Relaxed structures from a DFT study of these cases:
- an O vacancy with added 2 F near the interface of amorphous Al2O3 on amorphous In3GaZn2O8
- an O vacancy near the interface of amorphous Al2O3 on amorphous In3GaZn2O8

They can include metastable forms and reference structures, such as a clean host or a free molecule. Learned potentials proposed many of the starting structures, and made any amorphous part.

A periodic cell (Al52F2Ga10In30O157Zn20), relaxed in r2SCAN:
271
Lattice="11 0 0 0 11 0 0 0 26.1985" pbc="T T T"
O 7.58 9.765 0.1
O 0.575 10.221 0.069
In 8.294 3.5 0.224
In 2.507 3.62 0.569
F 5.331 7.45 0.582
Zn 3.498 0.308 0.709
F 7.599 7.4 0.956
Zn 7.485 0.445 1.147
O 5.908 3.041 1.104
Ga 5.687 4.952 1.118
O 9.403 4.977 1.079
In 3.27 7.405 1.133
O 1.203 7.792 1.169
In 9.157 8.899 1.197
O 3.841 5.193 1.38
In 0.173 5.971 1.521
O 8.948 2.071 1.639
Zn 10.881 2.415 1.586
O 3.212 9.688 1.731
O 3.259 2.002 1.913
Zn 1.249 9.803 1.906
O 1.002 3.88 2.29
O 5.949 0.051 2.442
O 9.564 7.341 2.51
O 0.776 0.803 2.571
Zn 8.416 5.693 2.597
O 8.818 10.449 2.603
O 6.472 5.577 2.721
In 5.275 1.991 2.809
O 3.914 7.246 3.124
Zn 4.113 5.148 3.404
Ga 2.286 1.531 3.453
Zn 8.813 2.727 3.483
In 4.299 9.452 3.506
Ga 10.293 0.041 3.564
O 0.663 6.463 3.683
O 0.24 9.42 3.655
O 7.138 1.938 3.952
O 9.42 4.474 4.005
O 3.577 0.391 4.231
O 4.718 3.48 4.161
Ga 10.256 7.662 4.193
O 6.141 8.864 4.201
In 7.235 10.655 4.223
In 0.643 4.373 4.331
Zn 2.382 7.094 4.377
O 9.979 1.504 4.578
In 6.438 6.849 4.589
O 2.693 5.242 4.834
O 1.762 2.537 4.907
O 8.554 7.122 5.068
O 2.995 8.728 5.224
Zn 1.216 9.473 5.367
In 6.299 2.88 5.609
O 8.864 10.155 5.585
O 6.844 4.986 5.68
O 10.883 8.083 5.943
Zn 4.293 0.485 6.037
O 6.324 0.456 6.006
In 8.962 4.98 6.058
In 3.138 3.867 6.222
O 0.115 4.824 6.312
O 5.151 6.908 6.278
In 9.153 1.057 6.472
Zn 1.193 1.554 6.546
O 4.517 2.36 6.614
O 8.114 2.95 6.75
In 8.895 8.398 6.881
O 1.207 10.631 6.863
Zn 0.402 6.537 7.101
In 3.914 8.259 7.141
Zn 5.86 5.466 7.332
O 10.621 1.975 7.514
O 4.287 10.305 7.624
O 9.382 6.402 7.673
O 2.127 2.811 7.751
O 1.811 7.737 7.879
O 7.168 8.727 8.008
In 6.426 10.748 8.019
O 4.174 4.699 8.092
Ga 0.946 9.443 8.214
O 8.361 0.54 8.378
In 4.003 2.532 8.715
O 10.186 9.135 8.786
O 5.949 1.703 8.919
In 7.779 2.763 8.854
O 6.833 4.814 8.923
In 0.382 3.009 9.106
Zn 8.645 5.584 9.265
O 4.381 8.033 9.259
O 9.447 3.833 9.707
Zn 2.3 7.488 9.824
O 1.811 9.642 9.844
In 6.571 8.168 9.948
In 3.947 10.108 9.88
O 3.251 1.076 10.022
In 4.838 5.187 10.068
In 9.271 0.06 10.165
O 6.072 10.215 10.199
Ga 10.17 8.036 10.342
O 10.852 1.335 10.385
O 1.844 3.725 10.391
O 8.514 7.19 10.416
O 0.543 6.889 10.614
Zn 1.486 0.421 10.678
O 4.64 3.235 10.73
Zn 5.965 1.617 10.928
O 7.959 1.65 10.873
O 3.216 6.294 11.066
O 6.024 6.486 11.17
O 9.861 9.507 11.511
Ga 3.004 2.728 11.569
In 1.439 5.293 11.845
In 9.239 2.932 11.853
O 3.726 9.532 12.009
Zn 7.886 6.365 12.145
O 2.091 1.28 12.332
In 4.49 7.476 12.302
O 10.848 3.996 12.42
O 7.94 4.505 12.574
O 5.293 1.235 12.688
O 6.248 8.584 12.659
Zn 5.508 10.353 12.794
O 2.894 4.057 12.854
O 10.004 1.393 13.301
Ga 9.913 8.964 13.293
O 8.695 7.562 13.488
Ga 0.824 1.439 13.613
In 2.445 9.473 13.64
O 0.616 8.374 13.717
O 0.915 5.655 14.021
O 3.393 7.532 14.002
Al 10.949 4.221 14.147
Ga 5.876 2.062 14.198
O 5.671 3.906 14.235
Al 7.526 4.215 14.269
Zn 3.837 4.495 14.364
O 7.688 2.412 14.467
In 7.125 8.51 14.57
O 1.291 10.943 14.579
O 6.342 10.459 14.666
O 0.902 2.876 14.755
O 9.394 9.921 14.812
Al 0.741 7.09 14.938
O 9.418 4.512 14.98
In 9.132 1.082 15.218
O 7.261 5.71 15.336
O 3.053 9.395 15.71
O 10.195 7.253 15.846
Al 3.629 7.645 15.846
O 5.227 1.581 15.921
O 4.033 5.772 15.897
Al 8.956 5.967 15.931
O 5.607 7.688 15.929
O 1.907 6.9 16.218
Al 6.133 0.075 16.282
O 2.979 3.534 16.291
Al 9.752 8.958 16.299
Al 1.803 10.526 16.269
Al 5.755 5.857 16.38
Al 1.196 2.654 16.521
O 8.066 8.469 16.615
O 10.356 2.078 16.715
Al 2.351 5.203 16.686
O 7.813 0.408 16.796
O 2.023 1.146 16.881
Al 4.516 2.877 16.949
O 0.262 9.729 16.94
O 0.609 4.336 17.049
O 5.718 4.187 17.222
Al 9.754 3.591 17.44
O 5.481 9.862 17.383
O 8.861 5.166 17.508
Al 6.519 8.289 17.475
O 3.843 7.773 17.847
O 8.017 2.896 17.862
O 6.6 6.42 17.961
Al 7.245 4.474 18.121
O 2.571 10.264 18.21
Al 4.074 9.425 18.338
Al 7.901 1.234 18.355
O 4.172 2.031 18.441
O 2.521 5.328 18.439
Al 2.499 1.141 18.712
Al 0.81 9.643 18.678
O 1.398 2.604 18.791
Al 2.682 6.993 18.919
Al 1.084 4.404 19.09
O 1.293 8.014 19.14
O 6.448 0.624 19.176
O 10.163 3.524 19.24
O 6.805 8.579 19.229
O 10.138 9.13 19.303
O 9.314 0.912 19.384
O 0.004 5.772 19.489
O 0.791 0.246 19.555
Al 10.871 1.882 19.558
Al 7.189 6.854 19.683
Al 5.035 1.571 19.945
O 7.479 4.777 19.883
Al 10.645 7.471 19.927
Al 9.403 5.079 20.028
O 8.895 6.853 20.054
O 4.505 9.404 20.131
Al 6.362 10.02 20.291
Al 9.468 10.391 20.294
O 3.312 0.917 20.41
O 3.404 6.837 20.515
O 5.869 2.88 20.93
O 1.826 4.343 20.878
O 5.905 6.441 20.86
O 7.953 10.236 21.083
O 0.447 1.948 21.284
Al 6.08 4.693 21.307
Al 4.787 7.811 21.273
O 5.525 0.4 21.389
Al 0.981 0.233 21.473
O 2.078 9.831 21.543
Al 3.774 10.52 21.494
Al 2.927 5.539 21.598
O 0.148 7.45 21.631
O 10.429 10.47 21.744
O 9.723 4.729 21.751
O 6.139 8.812 21.921
Al 1.387 3.14 22.098
O 4.356 4.644 22.163
Al 6.396 1.732 22.255
Al 1.708 8.173 22.401
Al 0.139 5.803 22.574
O 3.64 8.246 22.622
Al 7.546 9.501 22.638
O 8.097 2.164 22.69
O 1.917 6.335 22.787
Al 8.661 3.899 22.9
O 7.098 4.81 22.852
O 2.816 2.497 22.967
O 0.668 4.101 23.327
O 3.95 10.906 23.319
O 1.071 0.481 23.44
O 9.019 8.907 23.393
Al 10.47 10.015 23.43
Al 4.158 3.519 23.528
O 6.989 10.975 23.593
O 5.552 2.414 23.666
O 0.754 8.832 23.84
Al 2.698 0.981 23.889
O 10.188 6.049 24.04
Al 8.296 1.148 24.196
O 4.916 6.296 24.234
Al 6.539 5.781 24.278
Al 4.111 7.813 24.263
Al 9.268 7.453 24.43
Al 5.368 10.669 24.39
O 9.815 0.337 24.511
O 9.252 3.65 24.536
O 7.511 7.22 24.645
O 5.389 8.983 24.81
Al 10.942 4.195 24.923
Al 0.502 0.79 25.298
O 4.056 3.44 25.303
O 2.761 8.033 25.376
O 2.322 1.088 25.57
O 7.392 1.78 25.571
Al 5.587 2.385 25.578
Al 0.959 8.522 25.624
O 6.69 4.8 25.748
O 5.04 0.691 25.769
O 0.21 2.501 25.839
O 10.169 8.006 25.826
Al 6.668 8.29 25.9
O 1.1 5.029 26.013

A periodic cell (Al52F2Ga10In30O157Zn20), relaxed in r2SCAN:
271
Lattice="11 0 0 0 11 0 0 0 26.1985" pbc="T T T"
O 7.575 9.765 0.099
O 0.57 10.22 0.069
In 8.29 3.499 0.223
In 2.503 3.621 0.568
F 5.328 7.445 0.58
Zn 3.495 0.308 0.709
F 7.596 7.401 0.957
Zn 7.481 0.444 1.145
O 5.905 3.042 1.103
Ga 5.683 4.952 1.117
O 9.4 4.978 1.075
In 3.267 7.405 1.133
O 1.2 7.792 1.168
In 9.155 8.9 1.195
O 3.838 5.194 1.379
In 0.169 5.972 1.52
O 8.945 2.072 1.638
Zn 10.877 2.416 1.585
O 3.209 9.688 1.729
O 3.255 2.002 1.912
Zn 1.246 9.803 1.905
O 0.999 3.881 2.289
O 5.945 0.051 2.441
O 9.561 7.342 2.509
O 0.773 0.803 2.57
Zn 8.413 5.694 2.593
O 8.814 10.45 2.601
O 6.469 5.577 2.72
In 5.271 1.991 2.808
O 3.911 7.246 3.123
Zn 4.108 5.147 3.402
Ga 2.282 1.53 3.452
Zn 8.809 2.729 3.483
In 4.295 9.452 3.505
Ga 10.289 0.042 3.561
O 0.659 6.464 3.682
O 0.236 9.421 3.653
O 7.134 1.938 3.951
O 9.416 4.475 4.003
O 3.573 0.39 4.23
O 4.714 3.48 4.161
Ga 10.253 7.662 4.191
O 6.138 8.864 4.199
In 7.231 10.655 4.222
In 0.639 4.373 4.33
Zn 2.379 7.094 4.376
O 9.975 1.504 4.576
In 6.434 6.848 4.588
O 2.689 5.243 4.833
O 1.758 2.537 4.906
O 8.55 7.122 5.067
O 2.992 8.728 5.223
Zn 1.212 9.474 5.365
In 6.295 2.88 5.608
O 8.86 10.155 5.584
O 6.84 4.986 5.679
O 10.879 8.083 5.942
Zn 4.288 0.484 6.035
O 6.32 0.456 6.005
In 8.958 4.981 6.056
In 3.135 3.867 6.22
O 0.111 4.823 6.312
O 5.147 6.909 6.277
In 9.15 1.057 6.47
Zn 1.19 1.554 6.545
O 4.514 2.36 6.613
O 8.111 2.95 6.748
In 8.89 8.398 6.879
O 1.205 10.63 6.862
Zn 0.398 6.537 7.099
In 3.91 8.259 7.14
Zn 5.857 5.466 7.331
O 10.618 1.972 7.514
O 4.283 10.305 7.623
O 9.379 6.403 7.671
O 2.123 2.812 7.75
O 1.808 7.737 7.877
O 7.165 8.727 8.008
In 6.423 10.748 8.017
O 4.17 4.699 8.091
Ga 0.942 9.443 8.213
O 8.357 0.541 8.376
In 3.999 2.532 8.714
O 10.183 9.135 8.785
O 5.946 1.703 8.918
In 7.775 2.763 8.853
O 6.83 4.814 8.922
In 0.378 3.009 9.105
Zn 8.641 5.584 9.264
O 4.377 8.033 9.259
O 9.443 3.833 9.706
Zn 2.297 7.488 9.822
O 1.808 9.642 9.843
In 6.567 8.168 9.947
In 3.944 10.108 9.878
O 3.247 1.076 10.021
In 4.836 5.187 10.067
In 9.268 0.059 10.162
O 6.068 10.215 10.198
Ga 10.167 8.036 10.341
O 10.848 1.336 10.385
O 1.84 3.724 10.39
O 8.511 7.19 10.415
O 0.54 6.889 10.613
Zn 1.482 0.421 10.677
O 4.637 3.235 10.729
Zn 5.962 1.616 10.926
O 7.956 1.649 10.872
O 3.213 6.293 11.064
O 6.02 6.486 11.169
O 9.857 9.506 11.509
Ga 3.001 2.727 11.568
In 1.435 5.292 11.844
In 9.237 2.931 11.851
O 3.722 9.532 12.008
Zn 7.883 6.364 12.143
O 2.087 1.279 12.332
In 4.486 7.476 12.3
O 10.845 3.995 12.418
O 7.938 4.504 12.573
O 5.29 1.234 12.687
O 6.244 8.584 12.659
Zn 5.505 10.352 12.793
O 2.891 4.056 12.853
O 10.001 1.393 13.301
Ga 9.91 8.963 13.292
O 8.692 7.561 13.487
Ga 0.82 1.439 13.612
In 2.441 9.472 13.639
O 0.612 8.374 13.716
O 0.912 5.654 14.021
O 3.389 7.532 14.001
Al 10.945 4.221 14.146
Ga 5.873 2.061 14.197
O 5.668 3.906 14.234
Al 7.523 4.214 14.267
Zn 3.833 4.495 14.363
O 7.684 2.412 14.467
In 7.122 8.51 14.569
O 1.287 10.943 14.578
O 6.339 10.458 14.666
O 0.899 2.876 14.754
O 9.39 9.921 14.812
Al 0.738 7.089 14.937
O 9.415 4.512 14.979
In 9.128 1.082 15.217
O 7.258 5.709 15.335
O 3.049 9.394 15.71
O 10.192 7.252 15.845
Al 3.626 7.645 15.845
O 5.223 1.58 15.92
O 4.029 5.771 15.896
Al 8.953 5.966 15.929
O 5.604 7.688 15.928
O 1.904 6.9 16.217
Al 6.129 0.074 16.281
O 2.976 3.533 16.291
Al 9.749 8.957 16.299
Al 1.8 10.526 16.269
Al 5.752 5.856 16.379
Al 1.193 2.653 16.521
O 8.062 8.469 16.614
O 10.353 2.077 16.714
Al 2.348 5.203 16.685
O 7.81 0.407 16.795
O 2.02 1.146 16.881
Al 4.513 2.876 16.948
O 0.258 9.728 16.94
O 0.606 4.335 17.049
O 5.714 4.186 17.221
Al 9.751 3.59 17.44
O 5.477 9.862 17.383
O 8.858 5.165 17.507
Al 6.516 8.289 17.475
O 3.84 7.772 17.846
O 8.014 2.895 17.861
O 6.596 6.42 17.96
Al 7.242 4.474 18.12
O 2.567 10.264 18.21
Al 4.07 9.425 18.338
Al 7.898 1.234 18.355
O 4.168 2.031 18.44
O 2.517 5.328 18.439
Al 2.496 1.141 18.711
Al 0.806 9.643 18.678
O 1.395 2.604 18.791
Al 2.679 6.992 18.918
Al 1.081 4.403 19.089
O 1.289 8.014 19.139
O 6.445 0.623 19.175
O 10.16 3.523 19.239
O 6.801 8.578 19.228
O 10.134 9.129 19.303
O 9.311 0.911 19.384
O 0 5.771 19.488
O 0.787 0.245 19.556
Al 10.868 1.881 19.558
Al 7.186 6.853 19.683
Al 5.032 1.57 19.945
O 7.475 4.776 19.882
Al 10.641 7.47 19.927
Al 9.399 5.079 20.027
O 8.891 6.852 20.054
O 4.501 9.404 20.131
Al 6.358 10.019 20.29
Al 9.465 10.391 20.294
O 3.309 0.916 20.41
O 3.401 6.836 20.514
O 5.866 2.879 20.929
O 1.822 4.343 20.878
O 5.901 6.441 20.859
O 7.95 10.235 21.082
O 0.443 1.947 21.284
Al 6.077 4.693 21.306
Al 4.783 7.81 21.272
O 5.522 0.4 21.388
Al 0.977 0.233 21.473
O 2.075 9.831 21.543
Al 3.771 10.519 21.493
Al 2.923 5.538 21.597
O 0.145 7.449 21.631
O 9.72 4.728 21.75
O 10.425 10.47 21.744
O 6.135 8.812 21.921
Al 1.383 3.139 22.098
O 4.352 4.643 22.162
Al 6.393 1.732 22.255
Al 1.704 8.172 22.401
Al 0.136 5.802 22.574
O 3.637 8.245 22.621
Al 7.543 9.5 22.638
O 8.094 2.163 22.689
O 1.914 6.334 22.786
Al 8.658 3.898 22.899
O 7.095 4.809 22.851
O 2.813 2.497 22.967
O 0.665 4.101 23.327
O 3.946 10.905 23.318
O 1.067 0.48 23.439
O 9.015 8.907 23.393
Al 10.466 10.015 23.43
Al 4.154 3.519 23.528
O 6.985 10.974 23.592
O 5.548 2.414 23.665
O 0.75 8.831 23.84
Al 2.695 0.98 23.889
O 10.184 6.048 24.039
Al 8.293 1.148 24.195
O 4.912 6.294 24.232
Al 6.536 5.78 24.277
Al 4.107 7.812 24.262
Al 9.264 7.452 24.429
Al 5.364 10.668 24.39
O 9.812 0.337 24.511
O 9.249 3.649 24.535
O 7.507 7.22 24.645
O 5.385 8.982 24.81
Al 10.938 4.196 24.923
Al 0.499 0.789 25.299
O 4.052 3.439 25.303
O 2.757 8.031 25.375
O 2.318 1.085 25.57
O 7.388 1.779 25.571
Al 5.583 2.385 25.578
Al 0.956 8.521 25.623
O 6.687 4.8 25.747
O 5.036 0.691 25.768
O 0.208 2.501 25.838
O 10.166 8.004 25.826
Al 6.664 8.289 25.9
O 1.097 5.03 26.012

A periodic cell (Al52F2Ga10In30O157Zn20), relaxed in r2SCAN:
271
Lattice="11 0 0 0 11 0 0 0 26.1985" pbc="T T T"
O 7.671 9.58 0.089
O 0.322 10.073 0.214
In 8.283 3.504 0.304
In 2.516 3.724 0.634
Zn 3.569 0.332 0.749
Zn 6.967 0.221 0.856
Ga 5.667 4.986 1.049
O 9.204 5.18 0.976
O 5.937 3.096 1.147
In 9.418 9.149 1.077
In 3.433 7.501 1.16
O 1.3 7.749 1.175
F 5.666 8.506 1.349
O 3.833 5.223 1.405
In 0.057 6.049 1.398
Zn 0.016 2.397 1.633
O 9.144 2.242 1.683
O 3.197 9.71 1.764
O 3.247 2.035 1.891
Zn 1.283 9.761 1.983
O 1.009 3.963 2.267
O 9.42 7.505 2.386
O 5.854 0.094 2.45
O 6.481 5.775 2.547
O 0.822 0.791 2.605
O 8.819 10.539 2.58
Zn 8.417 5.748 2.658
In 5.258 2.06 2.836
O 3.941 7.258 3.167
Zn 4.072 5.209 3.423
Ga 2.307 1.56 3.473
Zn 8.824 2.765 3.495
In 4.333 9.509 3.505
Ga 10.27 0.096 3.571
O 0.556 6.525 3.596
O 0.194 9.445 3.637
O 7.127 1.994 3.927
O 9.392 4.547 3.979
Ga 10.168 7.737 4.102
O 3.633 0.469 4.221
O 4.715 3.569 4.161
In 7.261 10.725 4.174
In 0.617 4.448 4.298
Zn 2.293 7.154 4.299
O 6.119 8.97 4.339
O 10 1.565 4.594
In 6.382 6.921 4.551
O 2.621 5.311 4.824
O 1.755 2.597 4.889
O 8.508 7.169 4.99
O 2.941 8.776 5.166
Zn 1.157 9.492 5.373
O 8.886 10.209 5.546
In 6.298 2.917 5.616
O 6.827 5.037 5.623
O 10.831 8.098 5.883
Zn 4.322 0.535 6.034
O 6.37 0.545 5.999
In 8.936 5.028 6.039
In 3.108 3.934 6.218
O 5.086 6.911 6.229
O 0.086 4.866 6.281
In 9.139 1.101 6.472
Zn 1.165 1.61 6.527
O 4.498 2.417 6.591
O 8.111 3.01 6.741
In 8.877 8.442 6.835
O 1.171 10.677 6.847
Zn 0.374 6.583 7.062
In 3.882 8.297 7.085
Zn 5.844 5.502 7.295
O 10.603 2.025 7.514
O 9.347 6.449 7.635
O 4.294 10.331 7.58
O 2.11 2.854 7.739
O 1.781 7.786 7.838
O 7.15 8.751 7.953
In 6.426 10.778 8.002
O 4.158 4.733 8.067
Ga 0.929 9.495 8.21
O 8.357 0.571 8.371
In 3.987 2.556 8.697
O 10.17 9.173 8.773
O 5.944 1.735 8.904
In 7.774 2.798 8.851
O 6.82 4.853 8.882
In 0.373 3.039 9.115
Zn 8.638 5.615 9.24
O 4.366 8.054 9.201
O 9.435 3.869 9.701
Zn 2.286 7.518 9.788
O 1.808 9.664 9.832
In 6.559 8.171 9.893
In 3.949 10.114 9.865
O 3.258 1.078 9.981
In 4.816 5.217 10.041
In 9.272 0.083 10.16
O 6.075 10.216 10.167
Ga 10.16 8.066 10.327
O 10.859 1.351 10.372
O 1.85 3.763 10.38
O 8.503 7.218 10.39
O 0.529 6.909 10.575
Zn 1.504 0.454 10.67
O 4.629 3.261 10.709
Zn 5.955 1.645 10.914
O 7.956 1.676 10.864
O 3.206 6.335 11.036
O 6.016 6.507 11.132
O 9.863 9.527 11.505
Ga 3.002 2.787 11.577
In 1.431 5.336 11.833
In 9.232 2.946 11.866
O 3.734 9.539 11.998
Zn 7.878 6.398 12.129
O 2.11 1.323 12.317
In 4.494 7.48 12.298
O 10.863 3.991 12.398
O 7.949 4.538 12.573
O 5.308 1.238 12.673
O 6.253 8.575 12.663
O 2.92 4.127 12.844
Zn 5.526 10.352 12.783
O 10.031 1.402 13.299
Ga 9.931 8.976 13.29
O 8.709 7.577 13.473
Ga 0.85 1.449 13.614
O 0.636 8.394 13.715
In 2.473 9.474 13.654
O 0.891 5.688 13.971
O 3.413 7.529 14.007
Al 10.967 4.231 14.125
Ga 5.889 2.062 14.189
O 5.678 3.907 14.228
Al 7.529 4.221 14.262
O 7.706 2.416 14.431
Zn 3.84 4.498 14.392
In 7.138 8.508 14.572
O 6.364 10.465 14.645
O 1.338 10.963 14.585
O 0.955 2.907 14.73
O 9.421 9.926 14.815
Al 0.759 7.098 14.931
O 9.448 4.502 14.986
In 9.145 1.083 15.209
O 7.284 5.702 15.339
O 3.074 9.388 15.721
O 10.212 7.251 15.836
O 5.246 1.577 15.912
O 4.056 5.774 15.925
Al 8.98 5.962 15.932
Al 3.645 7.637 15.864
O 5.627 7.676 15.933
O 1.925 6.888 16.204
Al 6.151 0.068 16.265
O 3.014 3.546 16.306
Al 9.773 8.954 16.302
Al 1.831 10.53 16.291
Al 5.78 5.849 16.393
Al 1.242 2.664 16.493
O 8.083 8.46 16.608
O 10.404 2.076 16.673
Al 2.39 5.222 16.742
O 7.831 0.395 16.776
O 2.057 1.161 16.884
O 0.293 9.702 16.944
Al 4.541 2.861 16.963
O 0.666 4.33 17.068
O 5.744 4.171 17.219
Al 9.782 3.576 17.405
O 5.504 9.851 17.352
O 8.895 5.155 17.506
Al 6.534 8.285 17.476
O 8.049 2.873 17.799
O 3.872 7.762 17.887
O 6.629 6.398 17.967
Al 7.278 4.445 18.105
O 2.572 10.262 18.189
Al 7.901 1.223 18.337
Al 4.095 9.44 18.326
O 4.196 2.02 18.456
O 2.563 5.345 18.5
Al 2.526 1.141 18.729
Al 0.852 9.599 18.686
O 1.421 2.584 18.833
Al 1.113 4.385 19.093
Al 2.807 6.987 19.068
O 6.459 0.627 19.165
O 10.178 3.49 19.194
O 1.376 7.995 19.233
O 6.829 8.564 19.223
O 10.165 9.075 19.279
O 9.313 0.869 19.354
Al 10.866 1.852 19.532
O 0.027 5.749 19.475
O 0.774 0.212 19.551
Al 7.206 6.855 19.677
O 7.532 4.683 19.865
Al 10.668 7.432 19.929
Al 5.048 1.533 19.971
Al 9.422 5.031 19.983
O 8.911 6.807 20.048
O 4.521 9.539 20.05
Al 9.44 10.332 20.248
Al 6.314 9.982 20.281
O 3.311 0.924 20.437
O 3.508 6.758 20.686
O 1.81 4.3 20.915
O 6.004 6.342 20.883
O 5.888 2.851 20.961
O 7.931 10.192 21.057
O 0.374 1.901 21.286
Al 6.203 4.612 21.296
Al 0.904 0.191 21.444
O 5.566 0.392 21.407
O 2.021 9.834 21.529
Al 3.758 10.444 21.451
O 9.812 4.635 21.671
Al 2.901 5.455 21.692
O 0.126 7.439 21.651
O 10.363 10.394 21.735
Al 4.928 7.475 21.768
O 6.128 8.793 21.974
Al 1.316 3.088 22.093
Al 6.47 1.702 22.266
O 4.318 4.538 22.27
Al 1.682 8.168 22.396
Al 0.068 5.785 22.566
O 3.547 8.377 22.643
Al 7.539 9.547 22.644
O 8.128 2.259 22.716
O 1.864 6.313 22.837
O 7.167 4.832 22.863
O 2.691 2.368 23.013
Al 8.79 4.05 22.997
O 0.63 4.065 23.348
O 3.958 10.9 23.288
O 0.95 0.392 23.435
Al 10.424 9.967 23.427
Al 4.087 3.318 23.506
O 5.142 6.693 23.516
O 8.943 8.861 23.48
O 7.039 0.045 23.598
O 5.532 2.305 23.685
O 9.775 5.926 23.804
Al 2.596 0.798 23.851
O 0.734 8.802 23.886
Al 8.396 1.309 24.224
Al 6.499 5.813 24.219
Al 4.115 7.963 24.241
Al 5.381 10.804 24.342
Al 9.162 7.38 24.495
O 9.787 0.281 24.573
O 9.336 3.401 24.611
O 5.344 9.113 24.867
Al 0.051 3.856 24.969
O 7.467 7.125 25.006
Al 0.483 0.603 25.344
O 3.971 3.371 25.295
O 2.803 7.983 25.393
O 2.305 0.584 25.536
O 6.47 4.569 25.523
O 7.417 1.772 25.638
Al 5.644 2.524 25.571
Al 0.982 8.398 25.639
O 5.154 0.734 25.844
O 10.239 7.756 25.833
O 0.444 2.33 25.87
O 0.992 4.966 25.974
Al 6.475 8.319 25.993
F 5.235 6.796 26.06
